Relaxed structures from a DFT study of the reaction P (adatom) + Sb (top layer) → P (top layer) + Sb (adatom) (an adatom's exchange into the top layer) on clean GaSb(110)

They can include metastable forms and reference structures, such as a clean host or a free molecule. Learned potentials proposed many of the starting structures, and made any amorphous part.

A slab (Ga30H12PSb30, net moment 1 μB), relaxed in r2SCAN+rVV10 with the first 24 atoms held:
73
Lattice="12.9505 0 0 0 12.2098 0 0 0 25" pbc="T T F"
H 2.158 3.586 6
H 6.475 3.586 6
H 10.792 3.586 6
H 2.158 9.691 6
H 6.475 9.691 6
H 10.792 9.691 6
H 0 0.906 6.123
H 4.317 0.906 6.123
H 8.634 0.906 6.123
H 0 7.011 6.123
H 4.317 7.011 6.123
H 8.634 7.011 6.123
Ga 0 0 7.404
Ga 4.317 0 7.404
Ga 8.634 0 7.404
Sb 2.158 4.579 7.404
Sb 6.475 4.579 7.404
Sb 10.792 4.579 7.404
Ga 0 6.105 7.404
Ga 4.317 6.105 7.404
Ga 8.634 6.105 7.404
Sb 2.158 10.684 7.404
Sb 6.475 10.684 7.404
Sb 10.792 10.684 7.404
Ga 2.145 2.973 9.519
Ga 6.475 2.97 9.511
Ga 10.805 2.972 9.518
Ga 2.151 9.081 9.524
Ga 6.475 9.069 9.521
Ga 10.799 9.081 9.524
Sb 0 1.435 9.581
Sb 4.313 1.454 9.568
Sb 8.638 1.454 9.568
Sb 0 7.544 9.588
Sb 4.307 7.555 9.568
Sb 8.644 7.555 9.568
Sb 2.137 4.46 11.721
Sb 6.475 4.502 11.672
Sb 10.813 4.46 11.721
Ga 4.291 5.988 11.671
Ga 8.659 5.988 11.672
Sb 2.156 10.582 11.721
Sb 6.476 10.609 11.694
Sb 10.795 10.582 11.721
Ga 0 12.118 11.724
Ga 4.302 12.118 11.686
Ga 8.649 12.118 11.686
Ga 0 6.04 11.754
Sb 4.352 1.465 13.81
Sb 8.598 1.464 13.81
Sb 4.313 7.543 13.8
Sb 8.638 7.543 13.801
Sb 0 1.424 13.896
Ga 6.475 3.043 13.884
Sb 0 7.629 13.907
Ga 6.476 9.096 13.872
Ga 2.162 2.973 13.95
Ga 10.788 2.973 13.95
Ga 2.198 9.149 13.976
Ga 10.753 9.149 13.976
Ga 0 5.572 15.527
Ga 4.325 5.568 15.509
Ga 8.626 5.567 15.51
Ga 12.948 11.634 15.624
Ga 4.497 11.969 15.806
Ga 8.452 11.968 15.805
Sb 2.165 4.283 16.279
Sb 6.475 4.262 16.262
Sb 10.786 4.281 16.279
Sb 2.324 10.43 16.329
Sb 10.625 10.428 16.329
Sb 6.461 9.429 16.49
P 6.475 11.872 17.112

A slab (Ga30H12PSb30, net moment 1 μB), relaxed in r2SCAN+rVV10 with the first 24 atoms held:
73
Lattice="12.9505 0 0 0 12.2098 0 0 0 25" pbc="T T F"
H 2.158 3.586 6
H 6.475 3.586 6
H 10.792 3.586 6
H 2.158 9.691 6
H 6.475 9.691 6
H 10.792 9.691 6
H 0 0.906 6.123
H 4.317 0.906 6.123
H 8.634 0.906 6.123
H 0 7.011 6.123
H 4.317 7.011 6.123
H 8.634 7.011 6.123
Ga 0 0 7.404
Ga 4.317 0 7.404
Ga 8.634 0 7.404
Sb 2.158 4.579 7.404
Sb 6.475 4.579 7.404
Sb 10.792 4.579 7.404
Ga 0 6.105 7.404
Ga 4.317 6.105 7.404
Ga 8.634 6.105 7.404
Sb 2.158 10.684 7.404
Sb 6.475 10.684 7.404
Sb 10.792 10.684 7.404
Ga 2.155 2.967 9.517
Ga 6.478 2.962 9.514
Ga 10.796 2.974 9.523
Ga 2.148 9.083 9.523
Ga 6.48 9.076 9.511
Ga 10.797 9.088 9.527
Sb 4.312 1.442 9.578
Sb 8.641 1.443 9.575
Sb 12.948 1.439 9.585
Sb 12.946 7.55 9.58
Sb 4.315 7.566 9.554
Sb 8.641 7.556 9.574
Sb 2.167 4.504 11.686
Sb 6.484 4.478 11.691
Sb 10.792 4.471 11.721
Ga 4.334 6.009 11.652
Ga 8.639 6.012 11.7
Ga 12.942 6.016 11.716
Sb 2.139 10.563 11.732
Sb 6.472 10.593 11.687
Sb 10.795 10.577 11.733
Ga 0.002 12.132 11.74
Ga 4.299 12.104 11.704
Ga 8.635 12.113 11.703
Sb 4.337 1.46 13.84
Sb 8.624 1.455 13.848
Sb 4.334 7.545 13.776
Sb 0.051 1.515 13.877
Ga 6.478 3.02 13.92
Ga 10.785 2.988 13.949
Ga 2.241 3.081 13.93
Sb 12.947 7.519 13.896
Sb 8.607 7.558 13.851
Ga 6.464 9.117 13.897
Ga 2.175 9.067 13.96
Ga 10.794 9.078 13.955
Ga 8.473 5.554 15.521
Ga 0.019 11.683 15.516
Ga 4.322 11.666 15.522
Ga 8.635 11.656 15.522
Ga 12.69 5.498 15.552
Ga 4.444 5.928 15.827
Sb 6.362 4.23 16.296
Sb 10.569 4.228 16.321
Sb 2.167 10.371 16.289
Sb 6.473 10.358 16.264
Sb 10.807 10.393 16.281
Sb 1.8 4.087 16.396
P 2.692 6.285 17.218

A slab (Ga30H12PSb30, net moment 1 μB), relaxed in r2SCAN+rVV10 with the first 24 atoms held:
73
Lattice="12.9505 0 0 0 12.2098 0 0 0 25" pbc="T T F"
H 2.158 3.586 6
H 6.475 3.586 6
H 10.792 3.586 6
H 2.158 9.691 6
H 6.475 9.691 6
H 10.792 9.691 6
H 0 0.906 6.123
H 4.317 0.906 6.123
H 8.634 0.906 6.123
H 0 7.011 6.123
H 4.317 7.011 6.123
H 8.634 7.011 6.123
Ga 0 0 7.404
Ga 4.317 0 7.404
Ga 8.634 0 7.404
Sb 2.158 4.579 7.404
Sb 6.475 4.579 7.404
Sb 10.792 4.579 7.404
Ga 0 6.105 7.404
Ga 4.317 6.105 7.404
Ga 8.634 6.105 7.404
Sb 2.158 10.684 7.404
Sb 6.475 10.684 7.404
Sb 10.792 10.684 7.404
Ga 2.158 2.977 9.517
Ga 6.491 2.979 9.521
Ga 10.777 2.979 9.521
Ga 2.158 9.054 9.495
Ga 6.485 9.078 9.53
Ga 10.783 9.078 9.53
Sb 8.634 1.435 9.584
Sb 4.326 1.464 9.561
Sb 12.941 1.464 9.561
Sb 4.329 7.548 9.575
Sb 8.634 7.535 9.594
Sb 12.939 7.548 9.575
Sb 2.158 10.638 11.618
Sb 2.158 4.494 11.695
Sb 6.489 4.455 11.733
Sb 10.778 4.455 11.733
Ga 4.341 5.997 11.697
Ga 12.927 5.998 11.698
Sb 6.479 10.577 11.73
Sb 10.788 10.577 11.73
Ga 4.346 12.128 11.674
Ga 8.634 12.114 11.727
Ga 12.922 12.128 11.675
Ga 8.634 6.033 11.766
Ga 2.159 9.078 13.723
Sb 0.036 1.417 13.827
Sb 4.281 1.417 13.826
Sb 4.333 7.568 13.828
Sb 12.935 7.569 13.829
Sb 8.633 1.428 13.894
Ga 2.158 2.996 13.895
Sb 8.634 7.631 13.912
Ga 6.456 2.952 13.957
Ga 10.811 2.952 13.957
Ga 6.452 9.172 14.013
Ga 10.816 9.172 14.014
Ga 0.015 5.563 15.51
Ga 4.302 5.563 15.51
Ga 8.634 5.567 15.522
Ga 8.633 11.685 15.665
Ga 0.153 11.836 15.781
Ga 4.163 11.838 15.781
Sb 2.158 4.244 16.26
Sb 6.465 4.283 16.273
Sb 10.802 4.283 16.273
Sb 2.156 9.936 16.259
Sb 6.371 10.454 16.37
Sb 10.894 10.454 16.37
P 2.159 0.209 16.976

A slab (Ga30H12PSb30, net moment 1 μB), relaxed in r2SCAN+rVV10 with the first 24 atoms held:
73
Lattice="12.9505 0 0 0 12.2098 0 0 0 25" pbc="T T F"
H 2.158 3.586 6
H 6.475 3.586 6
H 10.792 3.586 6
H 2.158 9.691 6
H 6.475 9.691 6
H 10.792 9.691 6
H 0 0.906 6.123
H 4.317 0.906 6.123
H 8.634 0.906 6.123
H 0 7.011 6.123
H 4.317 7.011 6.123
H 8.634 7.011 6.123
Ga 0 0 7.404
Ga 4.317 0 7.404
Ga 8.634 0 7.404
Sb 2.158 4.579 7.404
Sb 6.475 4.579 7.404
Sb 10.792 4.579 7.404
Ga 0 6.105 7.404
Ga 4.317 6.105 7.404
Ga 8.634 6.105 7.404
Sb 2.158 10.684 7.404
Sb 6.475 10.684 7.404
Sb 10.792 10.684 7.404
Ga 2.162 2.967 9.518
Ga 6.471 2.974 9.523
Ga 10.789 2.961 9.514
Ga 2.168 9.082 9.523
Ga 6.47 9.088 9.527
Ga 10.788 9.076 9.511
Sb 0.005 1.441 9.578
Sb 4.319 1.439 9.585
Sb 8.626 1.443 9.574
Sb 4.321 7.55 9.58
Sb 0.002 7.567 9.554
Sb 8.626 7.556 9.574
Sb 2.149 4.503 11.688
Sb 6.475 4.471 11.72
Sb 10.782 4.478 11.69
Ga 4.325 6.015 11.715
Ga 8.627 6.012 11.699
Ga 12.933 6.008 11.651
Sb 2.177 10.563 11.732
Sb 6.471 10.577 11.733
Sb 10.795 10.593 11.686
Ga 0.018 12.104 11.704
Ga 4.314 12.131 11.74
Ga 8.631 12.113 11.703
Sb 8.643 1.454 13.848
Sb 12.929 1.46 13.841
Sb 12.932 7.548 13.773
Sb 8.659 7.557 13.85
Sb 4.264 1.514 13.876
Ga 6.482 2.985 13.946
Ga 10.787 3.019 13.918
Ga 2.076 3.082 13.935
Sb 4.319 7.521 13.894
Ga 10.801 9.118 13.897
Ga 2.141 9.069 13.96
Ga 6.473 9.079 13.954
Ga 8.79 5.552 15.519
Ga 4.296 11.682 15.516
Ga 8.633 11.656 15.522
Ga 12.944 11.666 15.523
Ga 4.576 5.502 15.551
Ga 12.811 5.929 15.822
Sb 6.694 4.228 16.318
Sb 10.898 4.227 16.295
Sb 2.149 10.372 16.29
Sb 6.459 10.393 16.281
Sb 10.793 10.357 16.265
Sb 2.521 4.088 16.401
P 1.606 6.274 17.225

A slab (Ga30H12PSb30, net moment 1 μB), relaxed in r2SCAN+rVV10 with the first 24 atoms held:
73
Lattice="12.9505 0 0 0 12.2098 0 0 0 25" pbc="T T F"
H 2.158 3.586 6
H 6.475 3.586 6
H 10.792 3.586 6
H 2.158 9.691 6
H 6.475 9.691 6
H 10.792 9.691 6
H 0 0.906 6.123
H 4.317 0.906 6.123
H 8.634 0.906 6.123
H 0 7.011 6.123
H 4.317 7.011 6.123
H 8.634 7.011 6.123
Ga 0 0 7.404
Ga 4.317 0 7.404
Ga 8.634 0 7.404
Sb 2.158 4.579 7.404
Sb 6.475 4.579 7.404
Sb 10.792 4.579 7.404
Ga 0 6.105 7.404
Ga 4.317 6.105 7.404
Ga 8.634 6.105 7.404
Sb 2.158 10.684 7.404
Sb 6.475 10.684 7.404
Sb 10.792 10.684 7.404
Ga 2.151 2.976 9.524
Ga 6.473 2.968 9.526
Ga 10.798 2.977 9.525
Ga 2.146 9.078 9.519
Ga 6.476 9.075 9.511
Ga 10.805 9.073 9.517
Sb 12.949 1.441 9.586
Sb 4.308 1.451 9.568
Sb 8.642 1.452 9.565
Sb 0.002 7.54 9.58
Sb 4.313 7.559 9.566
Sb 8.637 7.555 9.573
Sb 2.154 4.48 11.718
Sb 6.467 4.499 11.707
Sb 10.795 4.477 11.724
Ga 4.301 6.017 11.685
Ga 8.643 6.006 11.693
Ga 12.948 6.015 11.722
Sb 2.139 10.575 11.715
Sb 6.476 10.606 11.673
Sb 10.817 10.558 11.719
Ga 4.295 12.101 11.677
Ga 8.665 12.084 11.658
Ga 12.948 12.147 11.751
Sb 4.301 1.437 13.813
Sb 8.643 1.432 13.78
Sb 4.345 7.584 13.801
Sb 8.597 7.567 13.817
Sb 0.001 1.523 13.906
Ga 6.464 2.969 13.882
Sb 0.005 7.533 13.892
Ga 2.157 9.091 13.94
Ga 6.475 9.149 13.889
Ga 2.192 3.049 13.971
Ga 10.754 3.041 13.98
Ga 10.788 9.077 13.953
Ga 0.001 11.677 15.529
Ga 4.322 11.666 15.517
Ga 8.629 11.679 15.502
Ga 0.027 5.529 15.61
Ga 4.494 5.874 15.784
Ga 8.473 5.853 15.811
Sb 2.339 4.329 16.32
Sb 10.653 4.329 16.332
Sb 2.162 10.38 16.28
Sb 6.48 10.373 16.265
Sb 10.785 10.39 16.28
Sb 6.877 3.378 16.458
P 6.457 5.781 17.092

A slab (Ga30H12PSb30, net moment 1 μB), relaxed in r2SCAN+rVV10 with the first 24 atoms held:
73
Lattice="12.9505 0 0 0 12.2098 0 0 0 25" pbc="T T F"
H 2.158 3.586 6
H 6.475 3.586 6
H 10.792 3.586 6
H 2.158 9.691 6
H 6.475 9.691 6
H 10.792 9.691 6
H 0 0.906 6.123
H 4.317 0.906 6.123
H 8.634 0.906 6.123
H 0 7.011 6.123
H 4.317 7.011 6.123
H 8.634 7.011 6.123
Ga 0 0 7.404
Ga 4.317 0 7.404
Ga 8.634 0 7.404
Sb 2.158 4.579 7.404
Sb 6.475 4.579 7.404
Sb 10.792 4.579 7.404
Ga 0 6.105 7.404
Ga 4.317 6.105 7.404
Ga 8.634 6.105 7.404
Sb 2.158 10.684 7.404
Sb 6.475 10.684 7.404
Sb 10.792 10.684 7.404
Ga 2.156 2.958 9.488
Ga 6.483 2.968 9.52
Ga 10.784 2.984 9.535
Ga 2.152 9.074 9.519
Ga 6.491 9.07 9.517
Ga 10.786 9.085 9.521
Sb 4.32 1.44 9.562
Sb 8.641 1.427 9.594
Sb 12.942 1.439 9.587
Sb 8.642 7.55 9.576
Sb 4.322 7.567 9.569
Sb 12.937 7.564 9.572
Sb 2.138 4.561 11.6
Ga 4.344 12.038 11.628
Sb 6.478 4.512 11.692
Sb 10.763 4.517 11.726
Ga 4.329 6.055 11.716
Ga 12.918 6.054 11.722
Sb 2.16 10.542 11.726
Sb 6.496 10.534 11.729
Ga 8.652 12.075 11.722
Ga 12.945 12.077 11.703
Ga 8.606 6.08 11.757
Sb 10.81 10.52 11.753
Ga 2.193 2.903 13.614
Sb 4.338 1.42 13.675
Sb 8.627 1.445 13.841
Sb 12.947 1.427 13.827
Ga 6.465 2.976 13.853
Ga 10.796 2.967 13.892
Sb 4.322 7.58 13.912
Sb 8.572 7.635 13.94
Sb 0.061 7.493 13.961
Ga 10.811 9.064 14.031
Ga 2.164 9.161 14.036
Ga 6.402 9.276 14.116
Ga 4.577 5.521 15.52
Ga 8.705 5.556 15.524
Ga 0.011 5.384 15.592
Ga 8.483 11.715 15.608
Ga 12.876 11.699 15.606
Ga 3.975 0.228 15.96
Sb 2.38 4.076 16.004
Sb 6.618 4.138 16.285
Sb 10.787 4.147 16.311
Sb 10.683 10.431 16.322
Sb 2.126 10.493 16.329
Sb 6.17 10.752 16.379
P 2.602 1.801 17.197

A slab (Ga30H12PSb30, net moment 1 μB), relaxed in r2SCAN+rVV10 with the first 24 atoms held:
73
Lattice="12.9505 0 0 0 12.2098 0 0 0 25" pbc="T T F"
H 2.158 3.586 6
H 6.475 3.586 6
H 10.792 3.586 6
H 2.158 9.691 6
H 6.475 9.691 6
H 10.792 9.691 6
H 0 0.906 6.123
H 4.317 0.906 6.123
H 8.634 0.906 6.123
H 0 7.011 6.123
H 4.317 7.011 6.123
H 8.634 7.011 6.123
Ga 0 0 7.404
Ga 4.317 0 7.404
Ga 8.634 0 7.404
Sb 2.158 4.579 7.404
Sb 6.475 4.579 7.404
Sb 10.792 4.579 7.404
Ga 0 6.105 7.404
Ga 4.317 6.105 7.404
Ga 8.634 6.105 7.404
Sb 2.158 10.684 7.404
Sb 6.475 10.684 7.404
Sb 10.792 10.684 7.404
Ga 2.166 2.968 9.518
Ga 6.481 2.981 9.521
Ga 10.776 2.965 9.517
Ga 2.16 9.064 9.488
Ga 6.483 9.089 9.536
Ga 10.785 9.072 9.519
Sb 8.626 1.446 9.576
Sb 4.331 1.459 9.573
Sb 12.946 1.463 9.569
Sb 4.325 7.544 9.588
Sb 8.626 7.532 9.594
Sb 12.947 7.544 9.56
Ga 12.924 5.929 11.622
Sb 2.178 10.665 11.6
Sb 2.158 4.436 11.726
Sb 10.77 4.427 11.73
Ga 4.323 5.972 11.703
Ga 8.616 5.97 11.723
Sb 6.504 10.625 11.726
Sb 10.79 10.618 11.689
Ga 4.347 12.16 11.724
Ga 12.939 12.161 11.717
Sb 6.457 4.415 11.752
Ga 8.662 12.185 11.755
Ga 2.122 9 13.608
Sb 12.929 7.521 13.667
Sb 4.324 7.534 13.827
Sb 8.642 7.551 13.841
Ga 10.806 9.079 13.846
Sb 8.696 1.528 13.94
Sb 12.945 1.479 13.914
Ga 6.473 9.075 13.89
Sb 4.25 1.387 13.966
Ga 6.456 2.953 14.028
Ga 2.152 3.064 14.042
Ga 10.864 3.175 14.123
Ga 12.687 11.625 15.515
Ga 8.557 11.66 15.526
Ga 4.401 5.587 15.596
Ga 8.786 5.61 15.608
Ga 4.304 11.488 15.6
Ga 0.335 6.358 15.962
Sb 1.928 10.176 15.995
Sb 6.587 4.32 16.318
Sb 2.187 4.411 16.33
Sb 6.478 10.247 16.315
Sb 10.648 10.24 16.279
Sb 11.098 4.653 16.388
P 1.625 7.951 17.259

A slab (Ga30H12PSb30, net moment 1 μB), relaxed in r2SCAN+rVV10 with the first 24 atoms held:
73
Lattice="12.9505 0 0 0 12.2098 0 0 0 25" pbc="T T F"
H 2.158 3.586 6
H 6.475 3.586 6
H 10.792 3.586 6
H 2.158 9.691 6
H 6.475 9.691 6
H 10.792 9.691 6
H 0 0.906 6.123
H 4.317 0.906 6.123
H 8.634 0.906 6.123
H 0 7.011 6.123
H 4.317 7.011 6.123
H 8.634 7.011 6.123
Ga 0 0 7.404
Ga 4.317 0 7.404
Ga 8.634 0 7.404
Sb 2.158 4.579 7.404
Sb 6.475 4.579 7.404
Sb 10.792 4.579 7.404
Ga 0 6.105 7.404
Ga 4.317 6.105 7.404
Ga 8.634 6.105 7.404
Sb 2.158 10.684 7.404
Sb 6.475 10.684 7.404
Sb 10.792 10.684 7.404
Ga 2.166 2.974 9.522
Ga 6.47 2.977 9.525
Ga 10.794 2.967 9.524
Ga 2.172 9.078 9.518
Ga 6.462 9.073 9.517
Ga 10.792 9.075 9.511
Sb 4.32 1.44 9.587
Sb 0.009 1.451 9.569
Sb 8.625 1.452 9.564
Sb 4.316 7.538 9.581
Sb 0.005 7.561 9.565
Sb 8.63 7.556 9.572
Sb 2.163 4.479 11.717
Sb 6.474 4.476 11.724
Sb 10.802 4.499 11.701
Ga 0.017 6.017 11.682
Ga 4.32 6.014 11.725
Ga 8.626 6.005 11.691
Sb 2.179 10.573 11.716
Sb 6.453 10.559 11.72
Sb 10.791 10.606 11.674
Ga 0.022 12.099 11.676
Ga 8.604 12.086 11.659
Ga 4.32 12.145 11.751
Sb 0.017 1.435 13.813
Sb 8.626 1.434 13.782
Sb 8.669 7.565 13.815
Sb 12.921 7.582 13.798
Sb 4.316 1.524 13.905
Ga 10.806 2.97 13.875
Sb 4.311 7.534 13.894
Ga 2.158 9.089 13.939
Ga 10.79 9.147 13.889
Ga 2.125 3.049 13.971
Ga 6.513 3.042 13.982
Ga 6.479 9.076 13.954
Ga 4.316 11.678 15.528
Ga 8.64 11.678 15.501
Ga 12.945 11.666 15.518
Ga 4.299 5.535 15.62
Ga 8.795 5.855 15.814
Ga 12.776 5.875 15.784
Sb 1.981 4.332 16.316
Sb 6.618 4.323 16.339
Sb 2.155 10.38 16.278
Sb 6.483 10.391 16.279
Sb 10.787 10.37 16.266
Sb 10.415 3.386 16.455
P 10.813 5.789 17.092

A slab (Ga30H12PSb30, net moment 1 μB), relaxed in r2SCAN+rVV10 with the first 24 atoms held:
73
Lattice="12.9505 0 0 0 12.2098 0 0 0 25" pbc="T T F"
H 2.158 3.586 6
H 6.475 3.586 6
H 10.792 3.586 6
H 2.158 9.691 6
H 6.475 9.691 6
H 10.792 9.691 6
H 0 0.906 6.123
H 4.317 0.906 6.123
H 8.634 0.906 6.123
H 0 7.011 6.123
H 4.317 7.011 6.123
H 8.634 7.011 6.123
Ga 0 0 7.404
Ga 4.317 0 7.404
Ga 8.634 0 7.404
Sb 2.158 4.579 7.404
Sb 6.475 4.579 7.404
Sb 10.792 4.579 7.404
Ga 0 6.105 7.404
Ga 4.317 6.105 7.404
Ga 8.634 6.105 7.404
Sb 2.158 10.684 7.404
Sb 6.475 10.684 7.404
Sb 10.792 10.684 7.404
Ga 2.177 2.977 9.528
Ga 6.457 2.977 9.528
Ga 10.792 2.957 9.488
Ga 2.172 9.084 9.528
Ga 6.461 9.084 9.528
Ga 10.792 9.063 9.506
Sb 0.012 1.447 9.565
Sb 4.317 1.411 9.605
Sb 8.621 1.447 9.565
Sb 4.317 7.548 9.586
Sb 0.016 7.568 9.568
Sb 8.618 7.568 9.568
Sb 10.792 4.575 11.588
Ga 0.018 12.059 11.645
Ga 8.616 12.059 11.645
Sb 2.178 4.512 11.712
Sb 6.456 4.512 11.712
Ga 0.028 6.057 11.714
Ga 8.606 6.057 11.713
Sb 10.792 10.555 11.691
Ga 4.317 12.054 11.741
Ga 4.317 6.089 11.782
Sb 2.15 10.513 11.771
Sb 6.483 10.513 11.771
Ga 10.792 2.969 13.647
Sb 8.646 1.434 13.719
Sb 12.938 1.435 13.719
Sb 4.317 1.435 13.854
Ga 2.146 2.953 13.865
Ga 6.488 2.953 13.865
Sb 8.677 7.507 13.951
Sb 12.907 7.506 13.951
Sb 4.317 7.631 13.988
Ga 10.792 9.139 13.953
Ga 2.1 9.157 14.128
Ga 6.534 9.158 14.128
Ga 8.705 5.337 15.496
Ga 12.879 5.337 15.496
Ga 4.317 5.522 15.56
Ga 4.318 11.717 15.643
P 10.792 4.114 15.77
Ga 8.813 12.089 15.822
Ga 12.772 12.085 15.82
Sb 2.14 4.132 16.275
Sb 6.494 4.132 16.275
Sb 10.792 10.383 16.297
Sb 2.036 10.619 16.387
Sb 6.599 10.62 16.387
Sb 10.792 1.703 17.016
